Relaxed crystal structures

Pd3B2 (P63/mmc), relaxed in r2SCAN:
{"group": "P6_3/mmc", "cell": {"a": 2.95, "c": 15.812}, "sites": [["Pd", "2b", 0, 0, 0.25], ["Pd", "4f", "1/3", "2/3", 0.1094], ["B", "4f", "1/3", "2/3", 0.5259]]}

Pd3B2 (Pbcn), relaxed in r2SCAN:
{"group": "Pbcn", "cell": {"a": 7.829, "b": 5.562, "c": 5.482}, "sites": [["B", "8d", 0.1037, 0.7486, 0.0631], ["Pd", "8d", 0.839, 0.6019, 0.0712], ["Pd", "4c", 0, 0.0545, 0.25]]}

Pd3B2 (Pnnm), relaxed in r2SCAN:
{"group": "Pnnm", "cell": {"a": 45.567, "b": 5.119, "c": 3.114}, "sites": [["Pd", "4g", 0.0393, 0.3445, 0], ["Pd", "4g", 0.041, 0.8297, 0.5], ["Pd", "4g", 0.0935, 0.6429, 0], ["Pd", "4g", 0.0935, 0.1423, 0.5], ["Pd", "4g", 0.1461, 0.3331, 0], ["Pd", "4g", 0.1454, 0.8345, 0.5], ["Pd", "4g", 0.1975, 0.6432, 0], ["Pd", "4g", 0.1983, 0.1439, 0.5], ["Pd", "4g", 0.2505, 0.3327, 0], ["B", "4g", 0.0689, 0.4889, 0.5], ["B", "4g", 0.1198, -0.0111, 0], ["B", "4g", 0.1718, 0.489, 0.5], ["B", "4g", 0.2239, -0.0117, 0], ["B", "4g", 0.0079, 0.6915, 0], ["B", "4g", 0.0059, 0.1641, 0.5]]}

Pd3B2 (Pmn21), relaxed in r2SCAN:
{"group": "Pmn2_1", "cell": {"a": 3.182, "b": 67.563, "c": 4.621}, "sites": [["B", "4b", 0.2506, -0.0164, 0.75], ["B", "2a", 0, 0.0054, -0.0665], ["B", "2a", 0, 0.0057, 0.568], ["B", "2a", 0, 0.0592, -0.0397], ["B", "2a", 0.5, 0.0976, 0.4637], ["B", "2a", 0, 0.1359, -0.0352], ["B", "2a", 0.5, 0.1742, 0.4641], ["B", "2a", 0, 0.2125, -0.0356], ["B", "2a", 0.5, 0.2508, 0.4644], ["B", "2a", 0, 0.2891, -0.0361], ["B", "2a", 0.5, 0.3275, 0.4641], ["B", "2a", 0, 0.3658, -0.0359], ["B", "2a", 0.5, 0.4042, 0.4643], ["B", "2a", 0, 0.4425, -0.0357], ["B", "2a", 0.5, 0.4808, 0.4643], ["Pd", "2a", 0.5, 0.0478, 0.2061], ["Pd", "2a", 0.5, 0.0714, 0.7286], ["Pd", "2a", 0, 0.0847, 0.231], ["Pd", "2a", 0, 0.1098, 0.7083], ["Pd", "2a", 0.5, 0.1237, 0.2072], ["Pd", "2a", 0.5, 0.1478, 0.7178], ["Pd", "2a", 0, 0.1622, 0.2179], ["Pd", "2a", 0, 0.1862, 0.7097], ["Pd", "2a", 0.5, 0.2005, 0.2099], ["Pd", "2a", 0.5, 0.2245, 0.7195], ["Pd", "2a", 0, 0.2388, 0.219], ["Pd", "2a", 0, 0.2629, 0.7087], ["Pd", "2a", 0.5, 0.277, 0.2084], ["Pd", "2a", 0.5, 0.3012, 0.7196], ["Pd", "2a", 0, 0.3154, 0.2197], ["Pd", "2a", 0, 0.3396, 0.7088], ["Pd", "2a", 0.5, 0.3538, 0.2088], ["Pd", "2a", 0.5, 0.3779, 0.7192], ["Pd", "2a", 0, 0.3921, 0.2194], ["Pd", "2a", 0, 0.4162, 0.7091], ["Pd", "2a", 0.5, 0.4304, 0.2091], ["Pd", "2a", 0.5, 0.4546, 0.7196], ["Pd", "2a", 0, 0.4688, 0.2196], ["Pd", "2a", 0, 0.4929, 0.709]]}

Pd3B2 (Pmn21), no spin, relaxed in r2SCAN:
{"group": "Pmn2_1", "cell": {"a": 3.181, "b": 67.575, "c": 4.62}, "sites": [["B", "4b", 0.2506, -0.0164, 0.75], ["B", "2a", 0, 0.0054, -0.0665], ["B", "2a", 0, 0.0057, 0.568], ["B", "2a", 0, 0.0592, -0.0402], ["B", "2a", 0.5, 0.0976, 0.4633], ["B", "2a", 0, 0.1359, -0.0357], ["B", "2a", 0.5, 0.1741, 0.4637], ["B", "2a", 0, 0.2125, -0.036], ["B", "2a", 0.5, 0.2508, 0.4641], ["B", "2a", 0, 0.2891, -0.0364], ["B", "2a", 0.5, 0.3275, 0.4639], ["B", "2a", 0, 0.3658, -0.0361], ["B", "2a", 0.5, 0.4042, 0.4642], ["B", "2a", 0, 0.4425, -0.0358], ["B", "2a", 0.5, 0.4808, 0.4643], ["Pd", "2a", 0.5, 0.0478, 0.2058], ["Pd", "2a", 0.5, 0.0714, 0.728], ["Pd", "2a", 0, 0.0847, 0.2304], ["Pd", "2a", 0, 0.1097, 0.708], ["Pd", "2a", 0.5, 0.1237, 0.2068], ["Pd", "2a", 0.5, 0.1478, 0.7174], ["Pd", "2a", 0, 0.1622, 0.2175], ["Pd", "2a", 0, 0.1861, 0.7094], ["Pd", "2a", 0.5, 0.2005, 0.2095], ["Pd", "2a", 0.5, 0.2245, 0.7191], ["Pd", "2a", 0, 0.2388, 0.2186], ["Pd", "2a", 0, 0.2629, 0.7084], ["Pd", "2a", 0.5, 0.277, 0.2081], ["Pd", "2a", 0.5, 0.3012, 0.7192], ["Pd", "2a", 0, 0.3154, 0.2194], ["Pd", "2a", 0, 0.3396, 0.7086], ["Pd", "2a", 0.5, 0.3537, 0.2086], ["Pd", "2a", 0.5, 0.3779, 0.719], ["Pd", "2a", 0, 0.3921, 0.2192], ["Pd", "2a", 0, 0.4162, 0.709], ["Pd", "2a", 0.5, 0.4304, 0.209], ["Pd", "2a", 0.5, 0.4546, 0.7195], ["Pd", "2a", 0, 0.4688, 0.2195], ["Pd", "2a", 0, 0.4929, 0.709]]}

Pd3B2 (Pmn21), relaxed in r2SCAN:
{"group": "Pmn2_1", "cell": {"a": 3.184, "b": 65.472, "c": 4.673}, "sites": [["B", "4b", 0.2494, 0.0136, 0.75], ["B", "2a", 0, 0.0217, 0.0675], ["B", "2a", 0, -0.0094, 0.5929], ["B", "2a", 0, 0.0486, 0.1312], ["B", "2a", 0.5, 0.0883, 0.6421], ["B", "2a", 0, 0.1278, 0.1435], ["B", "2a", 0.5, 0.167, 0.6415], ["B", "2a", 0, 0.2062, 0.1422], ["B", "2a", 0.5, 0.2453, 0.6425], ["B", "2a", 0, 0.2845, 0.1422], ["B", "2a", 0.5, 0.3237, 0.6421], ["B", "2a", 0, 0.3629, 0.142], ["B", "2a", 0.5, 0.402, 0.6418], ["B", "2a", 0, 0.4412, 0.1417], ["B", "2a", 0.5, 0.4804, 0.6417], ["Pd", "2a", 0.5, 0.0355, 0.4041], ["Pd", "2a", 0.5, 0.0626, 0.9175], ["Pd", "2a", 0, 0.0747, 0.4112], ["Pd", "2a", 0, 0.1014, 0.8782], ["Pd", "2a", 0.5, 0.115, 0.3805], ["Pd", "2a", 0.5, 0.1402, 0.8991], ["Pd", "2a", 0, 0.1547, 0.3984], ["Pd", "2a", 0, 0.1793, 0.8865], ["Pd", "2a", 0.5, 0.194, 0.3871], ["Pd", "2a", 0.5, 0.2184, 0.8982], ["Pd", "2a", 0, 0.2331, 0.3982], ["Pd", "2a", 0, 0.2576, 0.887], ["Pd", "2a", 0.5, 0.2723, 0.3868], ["Pd", "2a", 0.5, 0.2968, 0.898], ["Pd", "2a", 0, 0.3114, 0.398], ["Pd", "2a", 0, 0.336, 0.886], ["Pd", "2a", 0.5, 0.3506, 0.3859], ["Pd", "2a", 0.5, 0.3752, 0.8981], ["Pd", "2a", 0, 0.3898, 0.3979], ["Pd", "2a", 0, 0.4143, 0.8855], ["Pd", "2a", 0.5, 0.429, 0.3855], ["Pd", "2a", 0.5, 0.4535, 0.8978], ["Pd", "2a", 0, 0.4681, 0.3979], ["Pd", "2a", 0, 0.4927, 0.8858]]}

Pd3B2 (C2/m), relaxed in r2SCAN:
{"group": "C2/m", "cell": {"a": 10.069, "b": 3.266, "c": 7.229, "beta": 109.7}, "sites": [["Pd", "4i", 0.1359, 0, 1.0035], ["Pd", "4i", 0.3967, 0, 0.3145], ["Pd", "4i", 0.1405, 0, 0.3849], ["B", "4i", 0.5432, 0, 0.1426], ["B", "4i", 0.7433, 0, 0.2612]]}

Rh3B2 (C2/m), no spin, relaxed in r2SCAN:
{"group": "C2/m", "cell": {"a": 10.62, "b": 3.007, "c": 7.467, "beta": 115.3}, "sites": [["Rh", "4i", 0.1298, 0, 1.0006], ["Rh", "4i", 0.3865, 0, 0.3255], ["Rh", "4i", 0.1302, 0, 0.3635], ["B", "4i", 0.5309, 0, 0.1466], ["B", "4i", 0.7411, 0, 0.2754]]}

Rh3B2 (Pmn21), no spin, relaxed in r2SCAN:
{"group": "Pmn2_1", "cell": {"a": 3.23, "b": 55.155, "c": 5.092}, "sites": [["B", "4b", 0.2526, 0.0165, 0.75], ["B", "2a", 0, 0.027, 0.0465], ["B", "2a", 0, -0.011, 0.5694], ["B", "2a", 0, 0.0596, 0.1665], ["B", "2a", 0.5, 0.0939, 0.7283], ["B", "2a", 0, 0.1327, 0.1889], ["B", "2a", 0.5, 0.1724, 0.7503], ["B", "2a", 0, 0.2118, 0.1872], ["B", "2a", 0.5, 0.2504, 0.7556], ["B", "2a", 0, 0.2866, 0.2035], ["B", "2a", 0.5, 0.3227, 0.7075], ["B", "2a", 0, 0.3589, 0.2553], ["B", "2a", 0.5, 0.397, 0.6884], ["B", "2a", 0, 0.4363, 0.2576], ["B", "2a", 0.5, 0.4786, 0.6915], ["Rh", "2a", 0.5, 0.0394, 0.3687], ["Rh", "2a", 0.5, 0.0571, 0.8859], ["Rh", "2a", 0, 0.0819, 0.491], ["Rh", "2a", 0, 0.0967, 0.9972], ["Rh", "2a", 0.5, 0.1215, 0.4282], ["Rh", "2a", 0.5, 0.1357, 0.9195], ["Rh", "2a", 0, 0.1605, 0.5126], ["Rh", "2a", 0, 0.1743, 1.0225], ["Rh", "2a", 0.5, 0.1994, 0.4215], ["Rh", "2a", 0.5, 0.2128, 0.914], ["Rh", "2a", 0, 0.2384, 0.5181], ["Rh", "2a", 0, 0.2514, 1.024], ["Rh", "2a", 0.5, 0.2778, 0.4511], ["Rh", "2a", 0.5, 0.291, 0.9422], ["Rh", "2a", 0, 0.3178, 0.4473], ["Rh", "2a", 0, 0.3311, 0.9566], ["Rh", "2a", 0.5, 0.3576, 0.523], ["Rh", "2a", 0.5, 0.3706, 1.0169], ["Rh", "2a", 0, 0.3963, 0.4148], ["Rh", "2a", 0, 0.4097, 0.9221], ["Rh", "2a", 0.5, 0.4346, 0.5332], ["Rh", "2a", 0.5, 0.4486, 1.021], ["Rh", "2a", 0, 0.4727, 0.4277], ["Rh", "2a", 0, 0.4879, 0.9392]]}

Pd3B2 (P21/c), relaxed in r2SCAN:
{"group": "P2_1/c", "cell": {"a": 34.652, "b": 4.724, "c": 5.929, "beta": 91.06}, "sites": [["Pd", "4e", 0.0123, 0.2431, 0.3881], ["Pd", "4e", 0.066, 0.7423, 0.3965], ["Pd", "4e", 0.0901, 0.2471, 0.6711], ["Pd", "4e", 0.1442, 0.7464, 0.1763], ["Pd", "4e", 0.1685, 0.2433, 0.9062], ["Pd", "4e", 0.2222, 0.7439, 0.9108], ["Pd", "4e", 0.2467, 0.2442, 0.6419], ["Pd", "4e", 0.3006, 0.7483, 0.6424], ["Pd", "4e", 0.3242, 0.247, 0.4226], ["Pd", "4e", 0.3779, 0.7471, 0.9263], ["Pd", "4e", 0.3998, 0.2442, 0.1852], ["Pd", "4e", 0.4515, 0.7298, 0.67], ["B", "4e", 0.039, -0.0013, 0.6423], ["B", "4e", 0.1172, 0.0005, 0.9254], ["B", "4e", 0.1953, 0.5003, 0.1581], ["B", "4e", 0.2734, -0.0014, 0.3906], ["B", "4e", 0.3516, 0.5072, 0.177], ["B", "4e", 0.4475, 0.1129, 0.4524], ["B", "4e", 0.4637, 0.2281, 0.7086], ["B", "4e", 0.483, 0.1207, 0.9643]]}
